Relaxed structures from a DFT study of the aqueous cleavage of the Si-O bond of Si(CH3)3-OSi(OH)3 (a cluster model of a silylated oxide or low-k film) by F⁻; 3 further explicit waters

They can include metastable forms and fragments. Learned potentials proposed many of the starting structures.

The reactants' complex (3 C, 1 F, 18 H, 7 O and 2 Si atoms, charge -1, singlet), relaxed in B3LYP-D4 in a continuum of water:
31
pbc="F F F"
C -0.798 2.283 -1.124
Si 0.66 1.574 -0.209
C 1.433 2.838 0.922
C 1.916 0.862 -1.389
O 0.064 0.323 0.746
Si 0.656 -0.911 1.649
O 1.892 -0.387 2.593
O 1.337 -2.06 0.711
O -0.545 -1.494 2.578
F -2.33 -2.725 1.27
O -0.581 -3.46 -0.554
O -1.367 -1.462 -2.38
O -2.594 -0.502 -0.107
H -1.241 1.541 -1.807
H -1.581 2.624 -0.427
H -0.478 3.15 -1.726
H 2.276 2.404 1.483
H 1.814 3.695 0.341
H 0.696 3.218 1.648
H 2.314 1.65 -2.049
H 2.763 0.412 -0.846
H 1.462 0.083 -2.022
H 1.781 0.444 3.076
H 0.698 -2.633 0.201
H -1.288 -2.002 2.112
H -0.806 -2.852 -1.294
H -1.292 -3.282 0.12
H -1.851 -1.048 -1.621
H -0.606 -0.881 -2.532
H -1.798 -0.05 0.231
H -2.607 -1.353 0.406

The products' complex (3 C, 1 F, 18 H, 7 O and 2 Si atoms, charge -1, singlet), relaxed in B3LYP-D4 in a continuum of water:
31
pbc="F F F"
C -1.052 -0.256 1.466
Si 0.721 -0.062 1.972
C 1.771 -1.526 1.53
C 0.921 0.466 3.739
O 0.207 0.347 -2.353
Si -0.746 1.592 -2.117
O -2.32 1.2 -1.813
O -0.203 2.585 -0.895
O -0.901 2.629 -3.413
F 1.309 1.204 1.057
O -0.379 -2.117 -1.834
O -2.984 -1.451 -1.566
O 2.712 0.488 -1.515
H -1.528 -1.047 2.07
H -1.133 -0.543 0.407
H -1.615 0.678 1.621
H 1.711 -1.749 0.453
H 2.827 -1.35 1.79
H 1.425 -2.414 2.084
H 1.98 0.653 3.98
H 0.555 -0.329 4.41
H 0.346 1.382 3.949
H -2.561 0.245 -1.736
H 0.302 2.147 -0.189
H -0.097 3.1 -3.676
H 0.007 -2.324 -0.97
H -0.125 -1.148 -2.017
H -2.062 -1.812 -1.659
H -3.466 -1.781 -2.339
H 1.764 0.443 -1.848
H 2.612 0.749 -0.587

An intermediate (3 C, 1 F, 18 H, 7 O and 2 Si atoms, charge -1, singlet), relaxed in B3LYP-D4 in a continuum of water:
31
pbc="F F F"
C -1.479 2.258 1.154
Si -1.189 1.386 -0.498
C -2.624 0.442 -1.288
C 0.515 1.401 -1.321
O -0.636 -0.226 0.466
Si -0.576 -1.796 0.155
O 0.339 -2.59 1.283
O -2.048 -2.544 0.215
O -0.007 -2.17 -1.348
F -1.648 2.916 -1.366
O 1.309 0.552 2.15
O 2.676 -1.541 -1.485
O 2.879 -1.432 1.257
H -2.39 2.876 1.104
H -1.57 1.57 2.007
H -0.642 2.947 1.364
H -3.241 1.081 -1.937
H -3.278 0.017 -0.507
H -2.259 -0.403 -1.894
H 1.313 1.342 -0.564
H 0.624 0.511 -1.962
H 0.689 2.294 -1.94
H 1.282 -2.322 1.342
H -2.79 -2.015 0.54
H 0.949 -1.961 -1.488
H 1.54 1.461 1.909
H 0.56 0.302 1.536
H 2.861 -1.46 -0.519
H 2.729 -0.633 -1.822
H 2.466 -0.616 1.647
H 3.646 -1.648 1.809
